Relaxed structures from a DFT study of these cases:
- an O vacancy with added F near the interface of amorphous SiO2 on amorphous InGaZnO4 (model 2)
- an O vacancy near the interface of amorphous SiO2 on amorphous InGaZnO4 (model 2)

They can include metastable forms and reference structures, such as a clean host or a free molecule. Learned potentials proposed many of the starting structures, and made any amorphous part.

A periodic cell (FGa20In20O149Si35Zn20, net moment 1 μB), relaxed in r2SCAN:
245
Lattice="11 0 0 0 11 0 0 0 26.7144" pbc="T T T"
In 10.985 9.027 0.043
In 8.408 5.79 0.089
O 3.525 9.039 0.138
Zn 9.03 1.157 0.234
O 6.991 1.45 0.161
O 7.248 3.953 0.529
Zn 10.742 3.511 0.587
O 6.708 6.909 0.73
O 6.799 9.485 0.895
Zn 5.908 0.177 1.009
O 9.745 10.538 0.986
Ga 2.549 10.51 1.081
Zn 2.656 7.545 1.214
O 9.725 7.797 1.27
Zn 2.379 2.542 1.7
O 3.946 6.231 1.678
O 4.225 0.033 1.79
O 9.561 2.415 1.792
O 1.438 9.162 1.778
O 1.044 4.066 1.979
O 1.628 0.845 2.129
O 9.075 5.321 2.089
In 8.487 9.222 2.26
Zn 10.57 0.709 2.437
Zn 10.692 6.562 2.356
In 7.887 3.431 2.573
In 5.711 6.657 2.576
O 3.542 3.306 2.967
O 1.476 6.825 2.957
In 2.836 5.224 3.171
O 6.609 1.99 3.359
O 7.456 7.636 3.442
Ga 4.553 10.257 3.466
O 8.94 10.812 3.537
O 6.735 5.065 3.633
Ga 1.615 8.592 3.593
In 0.033 3.581 3.727
O 3.51 8.753 3.719
O 6.356 10.188 3.742
Ga 8.477 5.978 3.828
Zn 4.832 2.397 4.031
Zn 1.938 0.86 4.214
O 0.17 1.627 4.244
Ga 7.364 0.656 4.433
O 9.139 4.067 4.391
O 4.419 6.258 4.417
O 10.044 6.758 4.41
O 3.86 0.63 4.488
O 0.939 10.039 4.555
Zn 10.09 0.095 5.142
O 1.54 4.613 5.055
Zn 6.845 8.666 5.085
Ga 5.726 5.151 5.324
Ga 3.697 7.72 5.45
O 4.568 3.644 5.622
O 1.729 7.808 5.586
O 8.64 1.327 5.663
In 0.278 6.213 6.019
O 5.017 9.014 5.957
Ga 2.76 3.609 6.144
O 6.639 6.734 6.146
O 8.271 9.571 6.061
O 6.172 0.986 6.216
O 2.38 1.788 6.312
In 9.041 3.239 6.398
O 7.052 4.23 6.385
Ga 1.178 9.534 6.372
In 4.305 0.096 6.516
O 0.021 10.919 6.913
O 3.937 6.69 7.031
O 9.573 5.295 7.107
Zn 6.119 2.723 7.24
Zn 7.821 0.451 7.315
Ga 7.744 5.776 7.321
O 2.716 9.875 7.275
Ga 0.893 1.463 7.425
O 10.884 2.995 7.424
F 10.743 8.383 7.434
Zn 5.54 7.744 7.488
Ga 8.84 8.867 7.591
O 2.72 4.139 7.907
O 8.025 2.306 8.131
O 1.031 6.205 8.186
Ga 2.954 5.967 8.374
O 8.24 7.361 8.372
O 4.436 0.618 8.594
Zn 10.994 4.528 8.629
O 8.308 10.165 8.799
Zn 3.32 2.522 8.872
O 5.367 3.086 8.975
O 1.666 1.416 9.1
O 7.193 5.233 9.07
O 5.424 8.726 9.059
In 3.562 9.727 9.19
Ga 0.721 7.753 9.409
O 2.606 7.744 9.612
Ga 8.606 2.699 9.81
O 4.162 5.756 9.815
Ga 5.646 4.649 9.916
Ga 8.702 6.146 9.851
O 0.484 9.542 10.018
Zn 9.8 10.549 10.03
O 9.954 1.485 10.153
O 9.503 4.377 10.154
O 10.318 7.043 10.304
In 5.292 1.361 10.414
In 6.962 8.923 10.4
Ga 0.68 1.994 10.52
O 3.69 2.637 10.847
O 1.046 3.808 10.85
O 7.352 2.157 11.099
O 3.472 10.587 11.075
Ga 3.716 7.08 11.162
O 7.875 7.1 11.21
O 6.069 10.641 11.351
O 8.71 9.726 11.539
Ga 2.747 3.91 11.668
In 1.553 10.117 11.742
O 5.9 4.739 11.752
Zn 10.595 4.679 11.926
O 5.319 7.883 11.882
O 0.889 1.097 12.102
O 2.992 5.682 12.253
In 9.646 7.94 12.295
O 2.71 8.264 12.316
In 7.635 0.41 12.453
Zn 6.922 3.389 12.67
In 6.688 6.395 12.802
In 4.38 9.67 12.789
O 10.783 6.297 12.892
Zn 1.472 7.039 13.197
O 0.296 9.081 13.302
O 2.608 3.406 13.438
O 6.201 1.84 13.507
O 8.079 4.735 13.54
O 10.345 3.468 13.62
O 2.436 10.509 13.811
O 8.998 0.736 13.862
In 0.957 2.101 13.894
O 8.156 7.579 13.862
O 5.611 10.476 14.221
In 3.471 5.071 14.277
O 5.281 6.225 14.43
Si 1.135 9.862 14.492
Si 9.18 4.104 14.585
Si 5.625 0.996 14.776
O 0.172 0.073 15.023
O 2.175 6.493 15.102
O 4.164 1.538 15.24
Si 9.53 10.996 15.162
O 8.961 9.509 15.348
O 8.308 3.04 15.448
Si 8.164 8.12 15.386
O 4.024 8.242 15.628
O 1.645 2.477 15.742
Si 5.298 7.244 15.727
O 9.854 5.035 15.754
O 6.6 8.156 15.833
O 1.431 8.907 15.754
O 6.604 1.163 16.072
Si 3.171 2.414 16.143
Si 2.52 7.765 16.064
O 3.89 3.985 16.166
O 9.195 0.799 16.515
Si 7.993 1.871 16.512
O 8.876 7.256 16.531
O 5.09 6.228 16.974
Si 9.405 5.846 17.087
Si 4.653 4.748 17.441
O 2.545 7.52 17.645
O 3.18 1.951 17.678
O 5.922 3.899 17.88
O 8.239 5.082 17.911
O 7.985 2.437 18.023
O 10.571 6.167 18.163
O 0.755 0.782 18.402
Si 7.408 3.848 18.53
O 3.627 4.832 18.658
Si 2.022 1.774 18.785
Si 2.574 7.92 19.213
O 9.872 9.773 19.248
O 1.396 3.189 19.252
O 2.993 9.456 19.472
Si 10.856 0.053 19.555
Si 10.855 6.547 19.721
O 1.127 7.534 19.796
O 2.89 1.087 19.973
O 3.645 7.041 20.025
O 7.384 3.887 20.139
Si 3.791 5.448 20.157
O 9.921 1.137 20.339
O 9.68 7.424 20.431
O 0.121 5.145 20.511
Si 2.555 10.612 20.533
Si 9.286 8.99 20.593
O 0.958 10.514 20.629
Si 1.254 3.987 20.655
O 5.252 5.229 20.731
O 7.692 9.053 20.948
O 2.648 4.733 21.037
Si 6.495 4.45 21.375
Si 9.386 0.593 21.781
O 0.979 2.854 21.775
O 9.814 9.981 21.825
O 7.763 0.543 21.875
O 3.186 10.498 21.986
O 5.885 3.235 22.244
Si 7.234 10.017 22.204
O 7.328 5.484 22.261
O 5.642 9.877 22.297
O 10.028 1.517 22.934
Si 4.403 10.611 23.018
Si 0.454 2.26 23.173
O 4.891 1.1 23.394
O 9.614 4.992 23.391
O 8.81 7.412 23.358
Si 8.257 5.887 23.519
Si 5.323 2.63 23.613
O 7.834 9.74 23.694
O 1.379 1.212 24.014
O 3.967 3.369 24.17
O 0.467 3.48 24.217
O 0.94 6.006 24.261
Si 8.865 8.677 24.369
O 3.891 9.913 24.37
Si 10.775 4.897 24.485
O 6.474 2.823 24.75
O 3.217 7.347 24.79
O 10.305 9.184 24.819
O 7.56 5.644 24.925
Si 2.055 6.373 25.375
O 5.585 8.319 25.439
Si 4.003 8.654 25.364
Si 1.211 1.262 25.641
Si 3.47 3.524 25.7
O 8.16 8.198 25.779
O 2.754 4.958 25.896
O 10.235 4.912 26.036
O 10.793 1.826 26.185
O 2.39 2.357 26.23
O 1.54 10.801 26.243
Si 6.376 2.909 26.371
Si 6.739 8.256 26.538
O 1.297 7.144 26.578
O 4.766 3.181 26.658

A periodic cell (FGa20In20O149Si35Zn20, charge +1), relaxed in r2SCAN:
245
Lattice="11 0 0 0 11 0 0 0 26.7144" pbc="T T T"
O 7.037 1.419 0.127
In 0.02 8.965 0.058
O 3.549 9.024 0.125
In 8.457 5.812 0.159
Zn 9.068 1.099 0.25
O 7.315 3.912 0.48
Zn 10.73 3.485 0.602
O 6.678 6.892 0.681
O 6.784 9.466 0.915
Zn 5.928 0.183 0.991
O 9.774 10.476 1.022
Ga 2.577 10.475 1.1
Zn 2.669 7.518 1.201
O 9.74 7.704 1.247
Zn 2.339 2.495 1.699
O 3.912 6.197 1.714
O 1.509 9.107 1.82
O 4.264 10.985 1.815
O 9.586 2.363 1.854
O 1.016 4.011 2.027
O 1.646 0.784 2.175
O 9.034 5.268 2.179
In 8.489 9.136 2.231
Zn 10.581 0.619 2.482
In 7.859 3.38 2.531
Zn 10.611 6.506 2.478
In 5.708 6.605 2.529
O 3.52 3.251 2.954
O 1.44 6.773 2.993
In 2.778 5.163 3.17
O 6.61 1.862 3.316
O 7.434 7.592 3.348
O 6.62 4.891 3.463
Ga 4.588 10.179 3.462
Ga 1.695 8.507 3.632
O 8.95 10.659 3.592
In 10.92 3.495 3.712
O 3.587 8.672 3.827
O 6.355 10.061 3.874
Zn 4.803 2.264 3.958
Ga 8.325 5.934 4.021
Zn 1.929 0.787 4.259
O 0.147 1.545 4.28
Ga 7.374 0.561 4.424
O 9.996 6.657 4.442
O 3.853 0.514 4.52
O 9.05 3.971 4.456
O 4.406 6.138 4.461
O 0.956 9.925 4.594
O 1.445 4.553 5.052
Ga 5.719 4.934 5.157
Zn 6.96 8.527 5.158
Zn 10.106 10.972 5.199
Ga 3.789 7.588 5.532
O 4.513 3.504 5.551
O 7.063 6.423 5.588
O 1.839 7.674 5.646
O 8.64 1.18 5.686
In 0.225 6.214 6.047
Ga 2.717 3.556 6.068
O 6.186 0.863 6.175
O 5.144 8.818 6.157
O 2.334 1.754 6.299
O 8.261 9.423 6.339
In 8.967 3.097 6.412
O 6.934 4.053 6.378
Ga 1.16 9.4 6.393
In 4.383 10.899 6.501
F 10.672 8.244 6.958
O 0.049 10.83 6.993
O 9.457 5.23 7.141
Zn 6.059 2.531 7.198
Ga 7.606 5.632 7.199
O 4.049 6.629 7.163
Zn 7.798 0.206 7.306
O 2.701 9.838 7.274
Ga 0.888 1.407 7.413
O 10.798 2.889 7.469
O 2.64 4.196 7.794
Zn 5.508 7.756 7.807
Ga 8.789 8.543 7.862
O 7.963 2.136 8.14
O 7.395 7.301 8.173
O 0.921 6.117 8.304
Ga 2.835 6.002 8.377
Zn 10.855 4.492 8.537
O 4.746 0.196 8.572
Zn 3.171 2.764 8.928
O 5.209 2.966 8.855
O 7.118 4.976 9.032
O 8.157 9.952 8.991
O 1.705 1.44 9.115
O 9.715 7.42 9.182
In 3.396 9.702 9.224
O 2.373 7.762 9.596
O 5.022 8.352 9.615
Ga 8.441 6.109 9.74
Ga 8.511 2.708 9.78
O 4.016 5.674 9.839
Ga 0.501 7.504 9.773
Ga 5.497 4.517 9.891
O 9.44 4.441 10.132
Zn 9.602 10.608 10.15
O 9.915 1.525 10.161
In 5.114 1.296 10.325
Ga 0.647 2.039 10.496
In 6.841 8.978 10.55
O 0.092 9.32 10.577
O 3.798 2.898 10.842
O 1.064 3.845 10.807
Ga 3.937 7.24 11.019
O 3.394 10.817 11.008
O 7.255 2.201 11.073
O 8.004 7.155 11.199
O 5.947 10.726 11.441
Ga 2.75 4.13 11.62
O 0.107 6.704 11.629
O 5.922 4.884 11.668
O 8.514 9.871 11.724
Zn 10.581 4.762 11.775
In 1.562 10.222 11.787
O 0.856 1.187 12.11
O 5.487 7.968 12.131
O 2.896 8.463 12.129
O 3.038 5.885 12.246
In 9.693 8.236 12.246
In 7.484 0.554 12.578
Zn 6.851 3.491 12.573
In 6.802 6.446 12.833
In 4.419 9.807 12.82
Zn 1.615 7.213 12.96
O 2.586 3.569 13.377
O 10.433 3.792 13.54
O 8.071 4.785 13.484
O 0.431 8.916 13.46
O 6.17 2.04 13.573
O 9.047 0.916 13.8
In 0.956 2.277 13.834
O 2.453 10.547 13.792
O 8.47 7.489 13.86
O 5.663 10.664 14.244
In 3.472 5.188 14.266
O 5.35 6.16 14.438
Si 9.194 4.245 14.545
Si 1.193 9.901 14.562
Si 5.614 1.176 14.835
O 0.176 0.112 14.949
O 2.143 6.669 14.965
Si 9.535 0.111 15.085
O 8.917 9.633 15.162
O 4.125 1.655 15.255
Si 8.29 8.171 15.328
O 8.454 3.104 15.403
O 6.697 8.12 15.645
O 4.109 8.238 15.577
O 1.606 2.606 15.692
O 9.803 5.239 15.688
Si 5.377 7.228 15.69
O 1.583 9.083 15.883
Si 2.586 7.832 16.041
O 6.612 1.369 16.107
Si 3.122 2.538 16.149
O 3.847 4.102 16.175
O 9.19 0.842 16.474
Si 8.057 1.99 16.504
O 8.992 7.466 16.586
O 5.172 6.28 16.985
Si 9.397 5.983 17.088
Si 4.678 4.81 17.451
O 2.627 7.471 17.599
O 3.119 2.042 17.662
O 5.938 3.917 17.84
O 8.164 5.243 17.831
O 8.105 2.599 17.991
O 10.569 6.148 18.179
O 0.737 0.837 18.4
Si 7.423 3.966 18.503
O 3.678 4.882 18.685
Si 2.003 1.819 18.804
Si 2.604 7.933 19.163
O 9.868 9.808 19.241
O 1.399 3.23 19.298
O 3.004 9.481 19.375
Si 10.861 0.079 19.556
Si 10.88 6.569 19.727
O 1.144 7.564 19.717
O 2.905 1.099 19.941
O 3.653 7.086 20.033
O 7.398 4.001 20.108
Si 3.819 5.497 20.191
O 9.945 1.163 20.36
O 9.711 7.454 20.428
O 0.158 5.193 20.547
Si 2.582 10.611 20.477
Si 9.307 9.016 20.595
O 0.985 10.512 20.59
Si 1.279 4.026 20.705
O 5.278 5.306 20.775
O 7.718 9.065 20.958
O 2.682 4.766 21.063
Si 6.516 4.493 21.389
Si 9.407 0.607 21.796
O 1.008 2.894 21.825
O 9.85 10 21.822
O 7.784 0.551 21.883
O 3.231 10.459 21.917
O 5.893 3.247 22.208
Si 7.262 10.023 22.22
O 7.358 5.479 22.313
O 5.676 9.857 22.325
O 10.051 1.524 22.953
Si 4.411 10.598 22.99
Si 0.476 2.262 23.207
O 4.883 1.099 23.334
O 9.645 4.988 23.427
O 8.842 7.415 23.384
Si 5.335 2.621 23.575
Si 8.294 5.891 23.564
O 7.886 9.758 23.701
O 1.397 1.198 24.036
O 3.986 3.352 24.168
O 0.476 3.454 24.28
O 0.98 5.973 24.265
O 3.865 9.914 24.34
Si 8.896 8.686 24.388
Si 10.801 4.885 24.525
O 6.5 2.792 24.704
O 3.258 7.329 24.78
O 10.341 9.18 24.843
O 7.617 5.664 24.981
Si 4.016 8.66 25.339
Si 2.1 6.351 25.367
O 5.607 8.366 25.401
Si 1.236 1.24 25.664
Si 3.508 3.502 25.705
O 8.177 8.24 25.801
O 2.801 4.941 25.908
O 10.273 4.912 26.079
O 10.816 1.791 26.23
O 2.418 2.34 26.253
Si 6.427 2.883 26.325
O 1.563 10.781 26.274
Si 6.736 8.259 26.521
O 4.819 3.148 26.641
O 1.335 7.132 26.56

A periodic cell (FGa20In20O149Si35Zn20, charge +1), relaxed in r2SCAN:
245
Lattice="11 0 0 0 11 0 0 0 26.7144" pbc="T T T"
In 8.395 5.77 0.071
In 10.989 9.035 0.053
Zn 9.037 1.17 0.243
O 6.998 1.45 0.192
O 3.537 9.044 0.152
O 7.252 3.945 0.542
Zn 10.755 3.522 0.582
O 6.711 6.894 0.741
O 6.801 9.47 0.905
Zn 5.898 0.153 0.977
O 9.747 10.554 1.001
Ga 2.557 10.513 1.089
Zn 2.666 7.551 1.212
O 9.743 7.829 1.31
Zn 2.393 2.546 1.689
O 3.947 6.233 1.692
O 4.232 0.04 1.8
O 9.589 2.438 1.827
O 1.451 9.165 1.79
O 1.056 4.082 1.985
O 1.639 0.852 2.145
O 9.081 5.334 2.09
Zn 10.704 6.563 2.346
In 8.487 9.237 2.266
Zn 10.586 0.707 2.439
In 7.891 3.437 2.579
In 5.716 6.652 2.579
O 3.514 3.297 3.007
O 1.476 6.827 2.978
In 2.829 5.226 3.173
O 6.617 2.013 3.395
O 7.455 7.64 3.451
Ga 4.56 10.264 3.471
O 8.941 10.82 3.549
O 6.745 5.071 3.64
Ga 1.62 8.596 3.596
In 0.018 3.564 3.696
O 3.514 8.76 3.739
Ga 8.485 5.99 3.823
O 6.361 10.195 3.756
Zn 4.834 2.402 4.045
Zn 1.95 0.87 4.219
O 0.18 1.63 4.263
Ga 7.371 0.663 4.444
O 9.153 4.074 4.4
O 4.422 6.259 4.42
O 10.046 6.76 4.428
O 3.868 0.63 4.504
O 0.948 10.039 4.563
Zn 10.098 0.099 5.146
O 1.519 4.614 5.065
Zn 6.85 8.671 5.089
Ga 5.729 5.154 5.327
Ga 3.701 7.723 5.453
O 4.564 3.657 5.633
O 1.726 7.804 5.604
O 8.648 1.328 5.676
In 0.276 6.213 6.026
O 5.025 9.013 5.969
Ga 2.753 3.619 6.145
O 6.639 6.732 6.15
O 8.277 9.571 6.068
O 6.18 0.988 6.229
O 2.384 1.799 6.317
In 9.049 3.241 6.401
O 7.06 4.229 6.38
Ga 1.184 9.536 6.375
In 4.319 0.089 6.524
O 0.028 10.919 6.916
O 3.937 6.69 7.029
O 9.58 5.295 7.103
Zn 6.128 2.727 7.242
Zn 7.832 0.454 7.325
Ga 7.751 5.775 7.315
O 2.723 9.875 7.279
Ga 0.896 1.466 7.424
O 10.887 2.997 7.432
F 10.743 8.387 7.441
Zn 5.544 7.736 7.492
Ga 8.837 8.868 7.599
O 2.71 4.151 7.908
O 8.025 2.311 8.135
O 1.022 6.204 8.175
Ga 2.949 5.979 8.374
O 8.243 7.356 8.365
O 4.443 0.612 8.598
Zn 0.008 4.518 8.653
O 8.305 10.163 8.804
Zn 3.315 2.53 8.87
O 5.358 3.092 8.965
O 1.671 1.415 9.096
O 7.191 5.231 9.059
O 5.421 8.716 9.061
In 3.564 9.724 9.194
Ga 0.709 7.754 9.406
O 2.592 7.739 9.598
Ga 8.602 2.691 9.819
O 4.163 5.765 9.808
Ga 8.695 6.141 9.85
Ga 5.644 4.653 9.909
O 0.464 9.537 10.021
O 9.957 1.482 10.144
Zn 9.778 10.549 10.056
O 9.497 4.372 10.152
O 10.31 7.035 10.292
In 5.296 1.373 10.411
In 6.943 8.915 10.418
Ga 0.682 1.987 10.517
O 3.688 2.637 10.84
O 1.042 3.809 10.825
O 7.343 2.146 11.096
O 3.456 10.57 11.075
Ga 3.712 7.069 11.168
O 7.865 7.093 11.204
O 6.049 10.644 11.332
O 8.682 9.716 11.546
Ga 2.738 3.901 11.668
O 5.907 4.736 11.738
In 1.539 10.108 11.741
Zn 10.589 4.665 11.929
O 5.313 7.886 11.881
O 0.891 1.094 12.098
O 2.995 5.668 12.251
In 9.634 7.933 12.298
O 2.699 8.249 12.306
In 7.581 0.387 12.488
Zn 6.928 3.388 12.668
In 6.682 6.386 12.805
In 4.354 9.658 12.802
O 10.78 6.293 12.874
Zn 1.468 7.026 13.205
O 0.285 9.075 13.286
O 2.586 3.397 13.43
O 6.171 1.857 13.499
O 8.083 4.735 13.523
O 10.342 3.468 13.612
O 8.995 0.733 13.838
O 2.43 10.488 13.804
In 0.94 2.09 13.899
O 8.148 7.57 13.854
O 5.63 10.489 14.183
In 3.455 5.049 14.289
O 5.266 6.209 14.415
Si 1.123 9.849 14.485
Si 9.176 4.106 14.581
Si 5.611 1.003 14.773
O 0.161 0.066 15.003
O 2.164 6.481 15.096
Si 9.517 10.994 15.146
O 4.144 1.516 15.24
O 8.941 9.509 15.322
O 8.299 3.036 15.429
Si 8.152 8.115 15.38
O 4.011 8.233 15.6
O 1.633 2.467 15.74
O 9.845 5.037 15.748
Si 5.283 7.23 15.715
O 1.414 8.891 15.742
O 6.585 8.143 15.813
O 6.597 1.166 16.059
Si 2.511 7.756 16.06
Si 3.156 2.396 16.152
O 3.878 3.966 16.165
O 9.187 0.798 16.495
Si 7.987 1.874 16.504
O 8.871 7.258 16.522
O 5.068 6.216 16.958
Si 9.395 5.848 17.087
Si 4.642 4.736 17.441
O 2.547 7.522 17.639
O 3.165 1.934 17.684
O 5.916 3.891 17.869
O 8.223 5.084 17.898
O 7.984 2.44 18.011
O 10.557 6.165 18.165
O 0.744 0.772 18.418
Si 7.4 3.847 18.525
O 3.621 4.821 18.66
Si 2.012 1.762 18.801
Si 2.571 7.915 19.212
O 1.391 3.18 19.262
O 9.861 9.768 19.267
O 2.987 9.451 19.475
Si 10.849 0.044 19.575
Si 10.848 6.542 19.725
O 1.123 7.525 19.788
O 2.883 1.078 19.987
O 3.644 7.033 20.017
O 7.375 3.883 20.133
Si 3.785 5.441 20.159
O 9.919 1.129 20.364
O 9.678 7.417 20.444
O 0.113 5.139 20.512
Si 2.551 10.6 20.543
Si 9.282 8.982 20.613
O 0.953 10.501 20.644
Si 1.248 3.984 20.662
O 5.245 5.219 20.736
O 2.641 4.732 21.041
O 7.69 9.043 20.973
Si 6.495 4.449 21.373
Si 9.387 0.583 21.805
O 0.975 2.857 21.79
O 9.812 9.97 21.848
O 7.764 0.534 21.909
O 3.182 10.48 21.997
O 7.337 5.488 22.247
Si 7.232 10.007 22.227
O 5.899 3.239 22.261
O 5.641 9.872 22.319
O 10.033 1.507 22.959
Si 4.399 10.61 23.026
Si 0.455 2.259 23.186
O 4.877 1.104 23.393
O 9.613 4.978 23.397
O 8.826 7.398 23.374
Si 8.257 5.877 23.513
Si 5.325 2.627 23.619
O 7.825 9.72 23.721
O 1.386 1.215 24.031
O 3.975 3.374 24.186
O 0.47 3.475 24.239
O 0.939 6.007 24.274
Si 8.869 8.664 24.383
O 3.895 9.922 24.39
Si 10.775 4.894 24.488
O 6.472 2.801 24.768
O 3.213 7.352 24.81
O 10.302 9.186 24.839
O 7.546 5.625 24.914
Si 2.052 6.373 25.388
Si 4.007 8.657 25.372
O 5.588 8.31 25.452
Si 1.215 1.265 25.653
Si 3.475 3.53 25.711
O 8.172 8.166 25.798
O 2.754 4.96 25.915
O 10.233 4.918 26.043
O 10.799 1.831 26.21
O 2.395 2.361 26.252
O 1.538 10.805 26.261
Si 6.374 2.901 26.384
Si 6.744 8.24 26.544
O 1.295 7.141 26.597
O 4.767 3.182 26.681

A periodic cell (FGa20In20O149Si35Zn20, charge +1), relaxed in HSE06:
245
Lattice="11 0 0 0 11 0 0 0 26.7144" pbc="T T T"
O 6.995 1.386 0.103
In 8.41 5.733 0.127
In 0.016 8.975 0.057
O 3.554 9.042 0.09
Zn 9.051 1.103 0.229
O 7.293 3.868 0.477
Zn 10.713 3.487 0.613
O 6.687 6.86 0.668
Zn 5.893 0.106 0.91
O 6.797 9.425 0.902
O 9.775 10.492 1.01
Ga 2.574 10.493 1.094
Zn 2.688 7.54 1.174
O 9.771 7.757 1.277
Zn 2.329 2.527 1.71
O 3.93 6.237 1.736
O 9.543 2.357 1.816
O 1.531 9.116 1.809
O 4.265 10.964 1.813
O 0.986 4.02 2.047
O 9.011 5.281 2.148
O 1.66 0.804 2.171
In 8.506 9.151 2.223
Zn 10.575 0.655 2.459
In 7.867 3.387 2.544
Zn 10.616 6.51 2.459
In 5.732 6.611 2.525
O 3.503 3.29 2.97
O 1.451 6.785 2.995
In 2.802 5.204 3.18
O 7.433 7.613 3.338
O 6.615 1.914 3.366
O 6.63 4.91 3.464
Ga 4.585 10.203 3.476
Ga 1.708 8.521 3.62
O 8.936 10.669 3.584
In 10.953 3.523 3.76
O 3.586 8.698 3.848
O 6.345 10.091 3.896
Zn 4.793 2.295 3.975
Ga 8.325 5.955 4.003
O 0.138 1.56 4.25
Zn 1.924 0.794 4.26
Ga 7.375 0.581 4.42
O 9.067 3.975 4.443
O 10.003 6.643 4.421
O 3.858 0.533 4.539
O 4.417 6.162 4.47
O 0.964 9.93 4.584
O 1.443 4.586 5.07
Ga 5.733 4.955 5.16
Zn 6.967 8.551 5.159
Zn 10.105 10.994 5.183
Ga 3.788 7.606 5.539
O 4.513 3.546 5.556
O 7.079 6.431 5.575
O 1.836 7.687 5.648
O 8.634 1.197 5.683
In 0.226 6.248 6.029
Ga 2.723 3.588 6.077
O 6.183 0.881 6.221
O 5.145 8.831 6.163
O 2.302 1.8 6.273
In 8.956 3.111 6.401
O 6.942 4.074 6.392
Ga 1.171 9.421 6.383
O 8.269 9.436 6.351
In 4.401 10.898 6.511
F 10.682 8.264 6.961
O 0.067 10.854 6.967
O 9.477 5.26 7.114
Ga 7.632 5.658 7.188
O 4.036 6.659 7.172
Zn 7.808 0.217 7.302
Zn 6.084 2.553 7.25
O 2.711 9.845 7.272
Ga 0.88 1.437 7.403
O 10.778 2.907 7.453
O 2.66 4.209 7.807
Zn 5.506 7.769 7.814
Ga 8.785 8.556 7.872
O 7.982 2.156 8.151
O 7.399 7.316 8.152
O 0.934 6.129 8.334
Ga 2.842 6.011 8.388
Zn 10.842 4.515 8.513
O 4.671 0.268 8.585
Zn 3.177 2.768 8.935
O 5.229 2.995 8.915
O 7.14 5.016 9.024
O 8.157 9.951 9.007
O 1.687 1.463 9.101
O 9.721 7.426 9.182
In 3.39 9.718 9.223
O 2.378 7.781 9.624
O 5.027 8.397 9.609
Ga 8.461 6.119 9.749
Ga 8.538 2.695 9.795
O 4.047 5.704 9.838
Ga 0.505 7.507 9.795
Ga 5.536 4.566 9.885
O 9.445 4.442 10.129
O 9.934 1.514 10.173
Zn 9.603 10.598 10.171
In 5.101 1.306 10.349
Ga 0.664 2.029 10.514
In 6.836 8.984 10.56
O 0.095 9.315 10.606
O 3.735 2.832 10.862
O 1.065 3.827 10.856
Ga 3.924 7.25 11.023
O 3.378 10.784 11.024
O 7.289 2.196 11.094
O 8.002 7.157 11.204
O 5.943 10.738 11.438
Ga 2.753 4.107 11.648
O 0.091 6.708 11.641
O 5.94 4.875 11.671
O 8.501 9.859 11.734
Zn 10.581 4.759 11.779
In 1.558 10.208 11.816
O 0.864 1.179 12.13
O 5.485 7.963 12.114
O 3.039 5.867 12.246
O 2.898 8.448 12.159
In 9.68 8.234 12.267
In 7.48 0.549 12.576
Zn 6.862 3.481 12.586
In 6.795 6.443 12.831
In 4.412 9.801 12.809
Zn 1.609 7.203 12.968
O 2.596 3.575 13.41
O 10.421 3.777 13.55
O 8.062 4.778 13.514
O 0.415 8.901 13.475
O 6.165 2.019 13.57
O 9.018 0.869 13.824
In 0.962 2.29 13.833
O 2.433 10.522 13.806
O 8.445 7.488 13.866
O 5.63 10.652 14.237
In 3.473 5.198 14.275
O 5.342 6.17 14.437
Si 9.188 4.225 14.559
Si 1.175 9.883 14.576
Si 5.603 1.159 14.83
O 0.159 0.086 14.966
O 2.146 6.662 14.971
Si 9.523 0.08 15.106
O 8.922 9.599 15.197
O 4.125 1.655 15.255
Si 8.276 8.15 15.343
O 8.456 3.077 15.411
O 4.102 8.228 15.596
O 1.607 2.58 15.691
O 9.805 5.209 15.703
Si 5.37 7.224 15.699
O 6.686 8.117 15.664
O 1.572 9.063 15.892
Si 2.581 7.822 16.049
O 6.605 1.343 16.097
Si 3.12 2.531 16.147
O 3.837 4.096 16.178
O 9.173 0.815 16.489
Si 8.045 1.962 16.505
O 8.967 7.424 16.59
O 5.17 6.263 16.982
Si 9.395 5.954 17.097
Si 4.677 4.797 17.449
O 2.621 7.452 17.601
O 3.121 2.037 17.659
O 5.938 3.905 17.823
O 8.177 5.206 17.847
O 8.082 2.567 17.992
O 10.568 6.14 18.178
O 0.747 0.832 18.4
Si 7.414 3.938 18.5
O 3.693 4.872 18.692
Si 2.012 1.809 18.802
Si 2.606 7.92 19.16
O 9.882 9.804 19.23
O 1.412 3.217 19.305
O 3.007 9.466 19.363
Si 10.873 0.071 19.551
Si 10.884 6.561 19.723
O 1.151 7.548 19.716
O 2.918 1.082 19.928
O 3.657 7.079 20.03
O 7.374 3.974 20.101
Si 3.822 5.493 20.194
O 9.956 1.154 20.349
O 9.722 7.454 20.419
O 0.161 5.183 20.537
Si 2.591 10.596 20.462
Si 9.319 9.014 20.578
O 0.996 10.504 20.58
Si 1.284 4.022 20.702
O 5.275 5.307 20.79
O 7.733 9.064 20.937
O 2.681 4.768 21.059
Si 6.511 4.483 21.383
Si 9.42 0.6 21.783
O 1.013 2.899 21.826
O 9.859 9.995 21.805
O 7.801 0.543 21.875
O 3.246 10.438 21.897
O 5.89 3.245 22.209
Si 7.283 10.015 22.203
O 7.371 5.468 22.287
O 5.697 9.86 22.299
O 10.06 1.518 22.937
Si 4.429 10.589 22.962
Si 0.475 2.264 23.202
O 4.879 1.094 23.309
O 9.644 4.981 23.423
O 8.844 7.399 23.374
Si 8.292 5.879 23.545
Si 5.325 2.611 23.565
O 7.899 9.739 23.683
O 1.395 1.208 24.036
O 3.978 3.34 24.154
O 0.465 3.454 24.275
O 0.973 5.968 24.265
O 3.9 9.902 24.313
Si 8.901 8.665 24.378
Si 10.794 4.883 24.523
O 6.482 2.773 24.699
O 3.253 7.335 24.753
O 10.338 9.158 24.846
O 7.598 5.643 24.95
Si 2.102 6.358 25.35
Si 4.024 8.653 25.316
O 5.607 8.334 25.402
Si 1.232 1.259 25.661
Si 3.501 3.507 25.687
O 8.179 8.21 25.783
O 2.817 4.955 25.885
O 10.257 4.91 26.07
O 10.814 1.802 26.222
O 2.404 2.365 26.246
Si 6.401 2.851 26.318
O 1.567 10.806 26.271
O 1.349 7.141 26.544
Si 6.747 8.222 26.508
O 4.801 3.143 26.627
